Relaxed point defects in Ga4As3P (P-43m)

Each is one defect in a periodic cell, named by the atoms that it adds and removes. Nearby atoms may have rearranged, and its site needn't be the most stable one. Unless it was free, the lattice is the bulk crystal's, which may come from another functional.

One interstitial P atom (As18Ga24P7, charge -2, atomic moments summing to 0.6 μB), loosely relaxed in r2SCAN:
49
Lattice="-5.612 -5.612 5.612 -5.612 5.612 5.612 -5.612 0 -11.224" pbc="T T T"
Ga -6.983 -1.393 -9.766
Ga -7 1.364 -6.998
Ga -9.866 4.212 -6.923
As -8.702 -2.675 -5.834
P -5.58 0.005 -5.657
As -8.43 2.75 -5.593
Ga -9.812 -4.233 -4.359
Ga -6.902 -1.498 -4.37
Ga -9.849 1.333 -4.215
Ga -4.241 1.35 -4.219
As -11.247 -2.92 -2.915
As -8.363 -0.121 -2.884
As -11.173 2.803 -2.786
As -5.631 2.75 -2.778
As -14.035 -0.009 -2.718
As -2.844 -0.01 -2.731
As -5.447 -2.647 -2.484
Ga -9.726 -1.65 -1.555
Ga -7.042 1.337 -1.385
Ga -9.768 4.29 -1.432
Ga -12.47 1.323 -1.35
Ga -4.247 -1.208 -1.086
P -11.031 -0.396 -0.169
As -8.375 -2.927 -0.015
As -8.394 2.839 -0.01
P -5.698 0.124 0.15
P -12.021 1.842 0.828
Ga -12.516 -1.445 1.297
Ga -7.106 -1.37 1.365
Ga -9.856 1.455 1.357
Ga -7.012 4.227 1.436
Ga -4.268 1.451 1.47
As -13.919 0.029 2.714
As -5.721 -2.775 2.783
As -8.517 0.011 2.823
As -2.872 0.002 2.835
As -5.662 2.823 2.895
Ga -4.506 -1.231 4.217
Ga -7.003 -4.238 4.257
Ga -9.892 -1.409 4.269
Ga -12.47 1.363 4.251
Ga -7.132 1.434 4.27
As -8.444 -2.814 5.636
P -5.646 5.578 5.627
P -11.203 -0.036 5.699
P -5.776 0.098 5.657
As -8.45 2.849 5.733
Ga -7.037 -1.381 7.029
Ga -9.861 1.385 7.08

One interstitial As atom (As19Ga24P6, charge +1), relaxed in r2SCAN:
49
Lattice="-5.612 -5.612 5.612 -5.612 5.612 5.612 -5.612 0 -11.224" pbc="T T T"
Ga -6.967 1.37 -7.04
As -8.367 -2.455 -5.743
P -5.51 0.108 -5.651
As -8.414 2.772 -5.637
Ga -6.9 -1.162 -4.262
Ga -9.876 1.411 -4.207
As -9.24 -3.036 -3.558
As -5.688 -2.729 -2.799
As -2.791 -0.005 -2.769
As -8.441 0.076 -2.773
As -5.548 2.736 -2.776
As -11.307 2.773 -2.751
As -11.415 -2.451 -2.685
Ga -7.103 -4.203 -1.438
Ga -4.293 -1.341 -1.361
Ga -12.712 1.374 -1.302
Ga -7.014 1.419 -1.339
Ga -9.919 -1.167 -1.23
Ga -9.919 4.073 -1.231
As -8.465 -2.739 -0.012
P -5.641 0.024 0.012
P -11.318 0.105 0.145
As -8.45 2.741 0.122
Ga -4.254 1.392 1.343
Ga -9.75 -4.212 1.403
Ga -12.496 -1.543 1.354
Ga -7.035 -1.336 1.374
Ga -15.45 0.447 1.428
Ga -7.009 4.25 1.383
Ga -9.899 1.408 1.517
As -5.677 -2.761 2.818
As -8.465 -0.008 2.845
As -2.819 0.037 2.754
As -5.654 2.766 2.757
As -13.89 -0.44 2.989
Ga -4.36 -1.22 4.161
Ga -7.062 1.422 4.218
Ga -4.26 4.126 4.164
Ga -7.018 -4.191 4.266
Ga -9.896 -1.353 4.263
P -5.759 5.393 5.521
As -8.451 -2.766 5.628
P -11.305 0.03 5.6
P -5.677 0.101 5.609
As -8.535 2.773 5.602
Ga -7.119 -1.212 6.934
Ga -9.969 1.395 6.996
Ga -7.12 4.119 7.013
As -8.543 0.058 8.448

One interstitial As atom (As19Ga24P6, charge +3), relaxed in r2SCAN:
49
Lattice="-5.612 -5.612 5.612 -5.612 5.612 5.612 -5.612 0 -11.224" pbc="T T T"
As -8.401 -0.032 -8.421
Ga -7.004 1.372 -7.015
P -5.515 0.086 -5.706
As -8.416 -2.791 -5.619
As -8.4 2.798 -5.61
Ga -10.012 -4.399 -4.404
Ga -6.834 -1.229 -4.371
Ga -9.863 1.373 -4.27
Ga -4.206 1.386 -4.228
As -8.392 -2.881 -2.872
As -11.217 -2.799 -2.839
As -14.009 -0.022 -2.788
As -8.4 -0.005 -2.824
As -2.803 -0.029 -2.843
As -11.214 2.802 -2.82
Ga -12.583 1.367 -1.396
Ga -6.942 1.363 -1.36
Ga -9.842 4.199 -1.384
Ga -9.935 -1.271 -1.273
Ga -4.214 -1.338 -1.338
As -8.382 -2.789 -0.002
P -5.576 0.018 0.008
As -8.403 2.793 -0.024
P -11.263 0.064 0.053
Ga -12.565 -1.405 1.353
Ga -6.921 -1.339 1.38
Ga -9.805 1.366 1.376
Ga -4.202 1.37 1.385
Ga -6.978 4.172 1.399
As -11.211 -2.811 2.8
As -5.601 -2.827 2.805
As -14.013 -0.006 2.791
As -8.413 -0.026 2.799
As -11.206 2.814 2.811
As -5.598 2.757 2.796
Ga -7.01 -4.245 4.192
Ga -9.791 -1.434 4.236
Ga -4.286 -1.336 4.229
Ga -6.998 1.377 4.208
Ga -4.215 4.17 4.192
Ga -12.434 1.235 4.39
P -5.702 5.483 5.496
As -8.376 -2.839 5.625
P -5.626 0.03 5.593
As -8.44 2.768 5.587
P -11.117 -0.117 5.702
Ga -6.983 -1.333 6.934
Ga -9.811 1.369 7.019
Ga -7.029 4.178 6.974

One interstitial As atom (As19Ga24P6, charge -1), loosely relaxed in r2SCAN:
49
Lattice="-5.612 -5.612 5.612 -5.612 5.612 5.612 -5.612 0 -11.224" pbc="T T T"
Ga -7.017 1.382 -6.971
Ga -9.818 4.224 -6.938
As -8.605 -2.585 -5.583
P -5.637 0.018 -5.579
As -8.602 2.603 -5.555
Ga -9.801 -4.301 -4.307
Ga -7.035 -1.31 -4.175
Ga -10.009 1.276 -4.159
Ga -4.223 1.352 -4.207
Ga -12.623 -1.405 -4.149
As -11.192 -2.949 -2.883
As -11.214 2.95 -2.863
As -2.781 0.029 -2.756
As -5.581 -2.634 -2.686
As -8.485 0.017 -2.702
As -13.973 0.052 -2.694
As -5.571 2.717 -2.701
Ga -9.745 -1.621 -1.407
Ga -12.721 1.802 -1.425
Ga -9.829 4.331 -1.38
Ga -4.25 -1.245 -1.262
Ga -7.018 1.386 -1.29
P -11.718 -0.988 -0.501
As -8.336 -2.913 0.032
As -8.315 2.979 0.004
P -5.652 0.058 0.1
As -11.682 1.001 0.553
Ga -1.383 -1.289 1.336
Ga -12.683 -1.746 1.441
Ga -7.009 -1.372 1.396
Ga -4.257 1.424 1.426
Ga -6.904 4.337 1.41
Ga -9.653 1.686 1.495
As -13.948 -0.041 2.748
As -5.618 -2.762 2.812
As -8.43 0.043 2.811
As -2.84 0.022 2.812
As -5.609 2.849 2.841
Ga -6.981 -4.168 4.245
Ga -4.377 -1.235 4.248
Ga -12.518 1.362 4.196
Ga -9.833 -1.35 4.26
Ga -7.057 1.452 4.259
P -5.612 -5.59 5.556
P -5.779 0.023 5.647
P -11.143 0.058 5.633
As -8.435 -2.787 5.65
As -8.449 2.877 5.65
Ga -9.792 1.394 7.054

One interstitial As atom (As19Ga24P6, charge -3), loosely relaxed in r2SCAN:
49
Lattice="-5.612 -5.612 5.612 -5.612 5.612 5.612 -5.612 0 -11.224" pbc="T T T"
Ga -6.991 1.402 -7.044
Ga -9.837 4.217 -6.925
As -8.804 -2.723 -6.078
P -5.603 0.023 -5.717
As -8.424 2.741 -5.591
Ga -7.188 -1.405 -4.688
Ga -9.759 -4.22 -4.424
Ga -9.837 1.317 -4.204
Ga -4.288 1.314 -4.192
Ga -12.532 4.221 -4.111
As -11.253 -2.955 -3.011
As -8.378 -0.178 -2.894
As -5.663 2.749 -2.768
As -11.139 2.775 -2.753
As -13.998 0.002 -2.704
As -2.849 -0.045 -2.719
As -5.554 -2.53 -2.29
Ga -9.765 -1.748 -1.585
Ga -7.049 1.291 -1.379
Ga -9.733 4.272 -1.421
Ga -12.301 1.181 -1.294
Ga -4.155 -1.254 -0.994
P -10.928 -0.448 -0.176
As -8.411 -2.993 -0.012
As -8.379 2.827 0.042
P -5.679 0.117 0.157
As -12.085 1.978 0.927
Ga -12.486 -1.428 1.256
Ga -7.178 -1.356 1.31
Ga -4.269 1.464 1.462
Ga -6.979 4.211 1.454
Ga -9.873 1.73 1.64
As -5.787 -2.754 2.718
As -13.893 0.035 2.716
As -8.537 0.043 2.824
As -2.865 0.013 2.815
As -5.644 2.81 2.921
Ga -4.584 -1.194 4.133
Ga -6.996 -4.246 4.234
Ga -9.881 -1.416 4.26
Ga -12.423 1.326 4.326
Ga -7.133 1.429 4.282
As -8.431 -2.819 5.619
P -5.772 0.111 5.644
P -5.63 5.573 5.618
P -11.159 -0.077 5.746
As -8.371 2.838 5.811
Ga -7.04 -1.368 7.005
Ga -9.843 1.396 7.111

One interstitial As atom (As19Ga24P6, charge +2, atomic moments summing to 0.6 μB), loosely relaxed in r2SCAN:
49
Lattice="-5.612 -5.612 5.612 -5.612 5.612 5.612 -5.612 0 -11.224" pbc="T T T"
Ga -7.007 1.342 -7.004
As -8.374 -2.561 -5.72
P -5.528 0.103 -5.645
As -8.435 2.786 -5.631
Ga -9.938 -4.982 -4.263
Ga -6.883 -1.183 -4.258
Ga -9.886 1.4 -4.22
As -9.054 -2.95 -3.398
As -5.665 -2.748 -2.794
As -2.832 -0.008 -2.79
As -8.452 0.061 -2.781
As -11.299 2.786 -2.77
As -5.6 2.774 -2.775
As -11.381 -2.566 -2.715
Ga -7.022 -4.2 -1.353
Ga -4.288 -1.344 -1.351
Ga -12.666 1.34 -1.34
Ga -7.006 1.402 -1.338
Ga -9.926 4.119 -1.277
Ga -9.921 -1.196 -1.216
As -8.453 -2.746 0.011
P -5.64 0.019 0.016
P -11.306 0.098 0.132
As -8.443 2.777 0.066
Ga -12.548 -1.494 1.349
Ga -9.795 -4.192 1.407
Ga -7.018 -1.336 1.387
Ga -4.267 1.386 1.362
Ga -7.02 4.25 1.388
Ga -9.87 1.418 1.48
As -5.671 -2.785 2.817
As -8.464 -0.009 2.835
As -2.837 0.013 2.781
As -5.669 2.77 2.769
As -13.95 -0.28 2.937
Ga -7.063 -4.189 4.225
Ga -4.365 -1.268 4.191
Ga -7.062 1.41 4.221
Ga -4.268 4.136 4.165
Ga -9.893 -1.358 4.261
P -5.801 5.413 5.49
As -8.462 -2.785 5.627
P -11.277 0.009 5.627
P -5.673 0.081 5.607
As -8.527 2.77 5.602
Ga -7.088 -1.26 6.917
Ga -9.933 1.384 7.008
Ga -7.128 4.127 7.013
As -8.506 0.018 8.441

One interstitial Ga atom (As18Ga25P6, charge +3), relaxed in r2SCAN:
49
Lattice="-5.612 -5.612 5.612 -5.612 5.612 5.612 -5.612 0 -11.224" pbc="T T T"
Ga -7.011 1.375 -6.999
As -8.442 -2.792 -5.645
P -5.605 0.04 -5.621
As -8.446 2.79 -5.645
Ga -9.844 1.374 -4.257
Ga -9.98 -4.241 -4.243
Ga -6.995 -1.267 -4.229
Ga -4.223 1.375 -4.217
As -11.205 2.831 -2.851
As -11.267 -2.792 -2.8
As -8.433 0.039 -2.787
As -2.793 0.001 -2.823
As -5.573 2.787 -2.776
Ga -12.605 1.374 -1.524
Ga -9.778 -1.454 -1.446
Ga -6.958 1.368 -1.374
Ga -4.131 -1.272 -1.271
Ga -9.934 4.149 -1.279
As -8.419 -2.792 0.036
P -11.22 0.002 0.008
P -5.615 0.009 0.023
As -8.361 2.826 -0.015
Ga -12.601 -1.53 1.382
Ga -6.966 -1.377 1.389
Ga -1.395 -1.37 1.364
Ga -12.625 1.405 1.4
Ga -9.687 1.372 1.386
Ga -4.23 1.396 1.386
Ga -6.96 4.235 1.403
As -5.62 -2.832 2.804
As -14.051 -0.029 2.82
As -8.38 -0.028 2.837
As -2.796 0.004 2.793
As -11.181 2.822 2.821
As -5.605 2.801 2.812
Ga -4.341 -1.275 4.136
Ga -7.008 -4.225 4.238
Ga -6.98 1.395 4.231
Ga -4.25 4.237 4.227
Ga -9.83 -1.378 4.251
Ga -12.586 1.369 4.357
As -8.421 -2.812 5.613
P -11.196 -0.022 5.636
P -5.627 0.011 5.624
As -8.413 2.786 5.62
P -5.644 5.594 5.584
Ga -7.005 -1.379 6.963
Ga -9.842 1.383 6.994
As -8.441 -0.033 8.394

One interstitial Ga atom (As18Ga25P6, charge +1), relaxed in r2SCAN:
49
Lattice="-5.612 -5.612 5.612 -5.612 5.612 5.612 -5.612 0 -11.224" pbc="T T T"
Ga -7.004 1.393 -7.021
P -5.536 0.091 -5.69
As -8.434 -2.783 -5.631
As -8.409 2.802 -5.614
Ga -9.965 -4.346 -4.356
Ga -6.875 -1.257 -4.346
Ga -9.859 1.392 -4.246
As -11.243 -2.788 -2.826
Ga -8.417 -2.814 -2.804
As -5.593 -2.788 -2.785
As -14.026 -0.013 -2.788
As -8.416 0.033 -2.805
As -2.811 -0.014 -2.82
As -11.232 2.806 -2.803
Ga -4.226 -1.355 -1.35
Ga -12.622 1.398 -1.38
Ga -6.975 1.392 -1.36
Ga -9.839 4.215 -1.384
Ga -9.955 -1.261 -1.265
As -8.398 -2.783 0.026
P -5.599 0.016 0.004
As -8.422 2.804 0.008
P -11.293 0.09 0.079
Ga -9.822 -4.212 1.385
Ga -12.601 -1.395 1.385
Ga -6.954 -1.348 1.389
Ga -9.828 1.391 1.412
Ga -4.223 1.373 1.378
Ga -6.989 4.192 1.411
As -11.215 -2.806 2.808
As -5.612 -2.815 2.809
As -14.028 -0.019 2.808
As -8.414 -0.011 2.818
As -2.805 -0.012 2.798
As -5.611 2.765 2.809
Ga -7.005 -4.248 4.205
Ga -9.808 -1.418 4.243
Ga -4.265 -1.351 4.228
Ga -6.998 1.374 4.241
Ga -4.231 4.19 4.209
Ga -12.479 1.265 4.361
P -5.69 5.512 5.528
As -8.392 -2.832 5.618
P -5.622 0.015 5.612
As -8.443 2.781 5.611
P -11.143 -0.101 5.7
Ga -6.999 -1.351 6.966
Ga -9.831 1.365 7.023
Ga -7.024 4.195 6.985

One interstitial Ga atom (As18Ga25P6, charge +2, atomic moments summing to 0.7 μB), relaxed in r2SCAN:
49
Lattice="-5.612 -5.612 5.612 -5.612 5.612 5.612 -5.612 0 -11.224" pbc="T T T"
Ga -7.016 1.38 -7.002
P -5.551 0.069 -5.676
As -8.433 -2.793 -5.624
As -8.415 2.806 -5.607
Ga -9.968 -4.343 -4.35
Ga -6.885 -1.271 -4.333
Ga -9.869 1.382 -4.259
Ga -4.226 1.385 -4.216
As -11.242 -2.793 -2.817
Ga -8.419 -2.819 -2.801
As -5.592 -2.795 -2.791
As -14.026 -0.01 -2.787
As -8.417 0.022 -2.804
As -2.809 -0.011 -2.822
As -11.224 2.807 -2.81
As -5.609 2.806 -2.798
Ga -12.607 1.385 -1.392
Ga -9.847 4.213 -1.378
Ga -9.948 -1.268 -1.275
Ga -4.222 -1.345 -1.346
Ga -6.965 1.382 -1.349
As -8.401 -2.791 0.016
P -5.59 0.019 0.01
As -8.418 2.807 -0.001
P -11.283 0.069 0.068
Ga -12.596 -1.398 1.382
Ga -6.945 -1.34 1.385
Ga -9.816 1.379 1.394
Ga -4.22 1.382 1.388
Ga -6.992 4.197 1.406
As -5.611 -2.815 2.808
As -14.028 -0.005 2.808
As -8.415 -0.013 2.812
As -2.805 -0.013 2.803
As -5.611 2.779 2.808
Ga -7.009 -4.235 4.21
Ga -9.808 -1.414 4.238
Ga -4.273 -1.342 4.231
Ga -6.999 1.383 4.229
Ga -4.229 4.196 4.211
Ga -12.476 1.269 4.354
P -5.683 5.527 5.54
As -8.396 -2.825 5.623
P -5.63 0.018 5.605
As -8.437 2.786 5.605
P -11.15 -0.085 5.688
Ga -6.999 -1.343 6.962
Ga -9.826 1.378 7.018
Ga -7.024 4.198 6.99

P in place of one Ga atom (As18Ga23P7, charge +1, atomic moments summing to 0.6 μB), loosely relaxed in r2SCAN:
48
Lattice="-5.612 -5.612 5.612 -5.612 5.612 5.612 -5.612 0 -11.224" pbc="T T T"
Ga -6.998 -1.384 -9.832
As -8.425 -0.018 -8.406
Ga -6.991 1.343 -6.986
As -8.421 -2.817 -5.592
P -5.615 -0.004 -5.602
As -8.415 2.805 -5.624
P -9.853 -4.241 -4.24
Ga -6.976 -1.375 -4.19
Ga -9.846 1.373 -4.234
Ga -4.237 1.386 -4.223
As -11.209 -2.796 -2.8
As -8.412 0.013 -2.804
As -2.811 -0.005 -2.807
As -11.232 2.805 -2.799
Ga -9.801 -1.368 -1.365
Ga -4.231 -1.367 -1.369
Ga -12.594 1.335 -1.383
Ga -6.982 1.388 -1.374
Ga -9.871 4.237 -1.373
As -8.414 -2.81 0.011
P -11.21 -0.004 -0.003
P -5.614 0.004 0.001
As -8.41 2.825 -0.016
Ga -12.59 -1.383 1.347
Ga -6.986 -1.369 1.379
Ga -9.83 1.388 1.371
Ga -4.241 1.377 1.385
Ga -6.988 4.244 1.376
As -11.231 -2.792 2.809
As -5.612 -2.813 2.799
As -14.017 0.013 2.806
As -8.412 0.006 2.803
As -11.205 2.805 2.81
As -5.62 2.809 2.805
Ga -7.003 -4.22 4.218
Ga -9.842 -1.37 4.23
Ga -4.272 -1.385 4.237
Ga -6.994 1.387 4.23
Ga -12.578 1.409 4.251
As -8.423 -2.814 5.608
P -11.216 -0.003 5.612
P -5.616 0.007 5.609
As -8.414 2.814 5.607
P -5.62 5.6 5.589
Ga -6.992 -1.38 6.953
Ga -9.838 1.381 6.983
As -8.412 -0.013 8.408
Ga -9.833 -1.387 9.828

One P vacancy (As36Ga48P11, charge +3), relaxed in r2SCAN:
95
Lattice="5.612 11.224 5.612 5.612 5.612 -11.224 -5.612 11.224 -5.612" pbc="T T T"
As 0.05 13.992 -13.986
Ga 1.37 15.473 -12.545
As 2.771 8.455 -11.174
P 0.01 11.225 -11.211
As -2.798 14.021 -11.217
As 2.811 14.025 -11.217
P 0 16.829 -11.188
As 2.802 19.635 -11.217
Ga 4.257 9.898 -9.858
Ga 1.39 12.604 -9.841
Ga -1.385 15.446 -9.826
Ga 4.23 15.462 -9.843
Ga 1.385 18.219 -9.827
Ga 4.226 21.057 -9.84
As 2.775 5.651 -8.381
As 0.008 8.409 -8.411
As 5.571 8.451 -8.375
As 2.813 11.219 -8.417
As -2.768 11.264 -8.449
As 0.01 14.021 -8.42
As 5.606 14.028 -8.418
As 2.804 16.825 -8.417
As 5.609 19.637 -8.413
As 2.807 22.438 -8.419
Ga 1.399 9.833 -6.999
Ga 7.005 9.88 -6.951
Ga -1.319 12.587 -6.978
Ga 4.232 12.607 -6.992
Ga 1.384 15.449 -6.997
Ga 6.936 15.472 -6.979
Ga 4.218 18.217 -7.004
Ga 1.377 21.059 -7.005
Ga 6.961 21.099 -7.008
Ga 4.218 23.789 -6.962
Ga 4.249 6.975 -6.936
As 8.379 13.99 -5.657
As -2.76 14.063 -5.656
P 0.015 5.611 -5.602
As -2.76 8.378 -5.564
As 2.806 8.408 -5.605
P 0.038 11.217 -5.613
P 5.592 11.222 -5.605
As 2.806 14.024 -5.616
P 0.007 16.834 -5.633
P 5.581 16.833 -5.614
As 2.807 19.643 -5.617
Ga 1.396 18.184 -4.27
Ga 6.942 18.193 -4.252
Ga 4.264 21.046 -4.259
Ga 1.385 6.992 -4.224
Ga 4.228 9.837 -4.229
Ga -1.318 9.86 -4.244
Ga 1.398 12.606 -4.228
Ga 6.954 12.571 -4.215
Ga 4.218 15.447 -4.235
Ga -1.338 15.492 -4.221
Ga -3.881 12.952 -3.885
Ga 9.5 15.1 -3.885
As 0.051 2.841 -2.839
As -2.803 5.614 -2.803
As 2.807 5.607 -2.8
As 0.008 8.413 -2.8
As 5.608 8.412 -2.807
As -2.765 11.175 -2.767
As 2.807 11.214 -2.808
As 0.007 14.023 -2.811
As 5.605 14.03 -2.806
As 2.804 16.827 -2.805
As -0.046 19.602 -2.844
Ga 1.727 20.712 -1.724
Ga 1.367 4.286 -1.357
Ga -1.384 7.007 -1.386
Ga 4.233 6.995 -1.382
Ga 1.383 9.85 -1.382
Ga 4.22 12.605 -1.394
Ga 1.384 15.445 -1.385
Ga 6.965 15.433 -1.351
Ga -1.364 18.164 -1.363
Ga 4.265 18.175 -1.396
Ga -1.346 12.624 -1.347
P 0.005 5.648 0.005
As 2.807 8.416 -0.006
P 0 11.208 -0.001
P 5.61 11.222 -0.03
As 2.811 14.026 -0.003
P 0.001 16.803 0.001
Ga 4.244 9.86 1.325
Ga 1.344 12.623 1.343
Ga 6.974 12.581 1.329
Ga 1.391 7.016 1.389
Ga 4.218 15.485 1.351
Ga 1.363 18.168 1.361
As 2.805 5.611 2.804
As 2.766 11.178 2.767
Ga 3.881 12.953 3.882

As in place of one Ga atom (As37Ga47P12, charge +2), relaxed in r2SCAN:
96
Lattice="5.612 11.224 5.612 5.612 5.612 -11.224 -5.612 11.224 -5.612" pbc="T T T"
As 1.381 18.219 -15.45
As 2.822 16.799 -14.008
Ga 4.205 12.619 -12.622
Ga 1.306 15.433 -12.583
Ga 4.252 18.267 -12.579
Ga 4.235 23.834 -12.596
P 5.606 5.626 -11.223
P 5.593 11.248 -11.235
As 2.796 14.043 -11.229
P -0.02 16.827 -11.203
P 5.601 16.828 -11.229
As 2.794 19.635 -11.205
P 5.602 22.443 -11.228
Ga 4.193 9.874 -9.914
Ga 1.36 12.602 -9.858
Ga 6.976 12.625 -9.855
Ga 6.977 23.814 -9.852
Ga -1.406 15.442 -9.836
Ga 4.221 15.467 -9.844
Ga 1.362 18.209 -9.831
Ga 6.98 18.227 -9.849
Ga 4.228 21.079 -9.842
As 5.577 8.433 -8.414
As 2.811 11.223 -8.42
As 8.408 11.247 -8.423
As -0.013 14.024 -8.403
As 5.604 14.036 -8.42
As 2.796 16.833 -8.414
As 8.41 16.823 -8.419
As 5.597 19.638 -8.423
As 2.791 22.443 -8.424
As 8.405 22.444 -8.422
As 5.594 25.231 -8.421
Ga 4.198 6.931 -6.977
Ga 1.382 9.83 -7.012
Ga 7.036 9.868 -6.976
Ga -1.368 12.542 -7.019
Ga 4.235 12.608 -6.997
Ga 1.374 15.456 -6.987
Ga 6.975 15.466 -6.987
Ga 4.22 18.22 -6.993
Ga 9.806 18.263 -7.022
Ga 1.371 21.067 -6.995
Ga 6.961 21.081 -7.006
Ga 4.207 23.816 -6.989
As 2.813 8.411 -5.618
P 0.015 11.213 -5.624
P 5.605 11.211 -5.626
As -2.808 14.044 -5.641
As 2.803 14.023 -5.617
As 8.42 14.04 -5.62
P -0.02 16.823 -5.613
P 5.593 16.833 -5.616
As 2.788 19.632 -5.614
As 8.384 19.643 -5.623
P 5.596 22.446 -5.615
Ga -1.365 9.821 -4.298
Ga 1.36 6.989 -4.244
Ga 4.231 9.844 -4.233
Ga 1.387 12.597 -4.242
Ga 6.99 12.603 -4.245
Ga 9.818 15.446 -4.192
Ga -1.368 15.479 -4.183
Ga 4.224 15.454 -4.236
Ga 1.363 18.215 -4.231
Ga 6.957 18.217 -4.246
Ga 4.224 21.058 -4.25
As 2.797 5.609 -2.793
As -0.013 8.429 -2.807
As 5.6 8.412 -2.803
As 2.803 11.219 -2.809
As 0.013 14.024 -2.811
As 5.604 14.018 -2.819
As 2.794 16.831 -2.815
As 8.382 16.833 -2.813
As 5.597 19.639 -2.81
As -0.014 19.651 -2.799
As 2.793 22.446 -2.834
Ga 1.304 4.262 -1.411
Ga 4.222 6.996 -1.372
Ga 1.374 9.853 -1.384
Ga 4.225 12.607 -1.386
Ga 6.966 15.447 -1.383
Ga 1.377 15.467 -1.377
Ga 4.227 18.202 -1.395
Ga 1.415 21.057 -1.401
As 2.799 8.424 -0.002
P 5.602 11.221 -0.012
As 2.794 14.026 -0.007
As 8.405 14.028 -0.006
P 5.601 16.833 -0.006
As 2.796 19.62 -0.009
Ga 4.231 9.853 1.37
Ga 6.971 12.605 1.353
Ga 4.21 15.467 1.36
As 5.594 14.031 2.782

P in place of one Ga atom (As36Ga47P13, charge +2), relaxed in r2SCAN:
96
Lattice="5.612 11.224 5.612 5.612 5.612 -11.224 -5.612 11.224 -5.612" pbc="T T T"
Ga 1.304 15.435 -12.604
P 5.591 11.237 -11.242
As 2.79 14.039 -11.242
P -0.02 16.805 -11.204
As 2.793 19.617 -11.21
Ga 4.211 9.845 -9.922
Ga 1.364 12.585 -9.861
Ga 4.221 15.451 -9.853
Ga -1.407 15.426 -9.83
Ga 1.362 18.189 -9.837
Ga 4.23 21.063 -9.849
As 5.625 8.357 -8.476
As 2.826 11.2 -8.431
As -0.021 14.002 -8.396
As 5.607 14.024 -8.425
As 2.791 16.81 -8.418
As -0.013 19.615 -8.419
As 5.597 19.623 -8.426
As 2.793 22.427 -8.427
As 5.593 25.215 -8.422
Ga 4.214 6.906 -6.99
Ga 1.393 9.813 -7.019
Ga 7.035 9.83 -7.001
Ga -1.378 12.518 -7.01
Ga 4.239 12.589 -7.004
Ga 1.367 15.436 -6.987
Ga 6.982 15.455 -6.992
Ga 4.218 18.199 -7
Ga 9.826 18.257 -7.007
Ga 1.369 21.052 -7.001
Ga 6.967 21.066 -7.011
Ga 4.213 23.795 -6.988
As 2.826 8.389 -5.631
P 0.02 11.193 -5.632
P 5.614 11.186 -5.643
P -5.552 11.282 -5.551
As -2.865 13.968 -5.597
As 2.804 14.004 -5.624
As 8.429 14.036 -5.618
P -0.032 16.798 -5.609
P 5.597 16.82 -5.619
As 2.789 19.616 -5.621
As 8.386 19.629 -5.627
P 5.601 22.426 -5.618
As 2.8 25.236 -5.62
Ga -1.378 9.822 -4.308
Ga 1.386 12.577 -4.251
Ga 4.229 21.038 -4.254
Ga 1.363 6.972 -4.248
Ga 4.237 9.824 -4.244
P -4.24 12.591 -4.24
Ga 6.992 12.589 -4.25
Ga -1.389 15.442 -4.188
Ga 4.223 15.44 -4.243
Ga 9.834 15.446 -4.188
Ga 1.362 18.201 -4.231
Ga 6.964 18.204 -4.246
As -2.853 11.226 -2.853
As 2.792 5.587 -2.783
As -0.018 8.425 -2.82
As 2.805 11.198 -2.82
As 0.014 14.006 -2.818
As 5.602 14.004 -2.823
As 2.796 16.816 -2.818
As 8.383 16.815 -2.813
As -0.007 19.648 -2.794
As 5.602 19.623 -2.812
As 2.798 22.428 -2.84
Ga 1.3 4.234 -1.399
Ga -1.407 7.001 -1.407
Ga 4.22 6.977 -1.371
Ga 1.372 9.839 -1.391
Ga -1.379 12.64 -1.38
Ga 4.224 12.587 -1.393
Ga 6.969 15.426 -1.382
Ga 1.376 15.452 -1.381
Ga -1.374 18.214 -1.373
Ga 4.235 18.183 -1.398
Ga 1.424 21.059 -1.389
As 2.799 8.412 -0.003
P -0.021 11.207 -0.02
P 5.604 11.209 -0.014
As 2.797 14.011 -0.013
P -0.007 16.82 -0.006
P 5.605 16.813 -0.009
As 2.802 19.604 -0.018
Ga 1.364 6.996 1.364
Ga 4.233 9.844 1.372
Ga 1.369 12.601 1.369
Ga 6.977 12.592 1.352
Ga 4.212 15.453 1.357
Ga 1.368 18.197 1.367
As 2.798 5.622 2.799
As 2.81 11.208 2.811
As 5.596 14.016 2.776
As 2.794 16.821 2.795
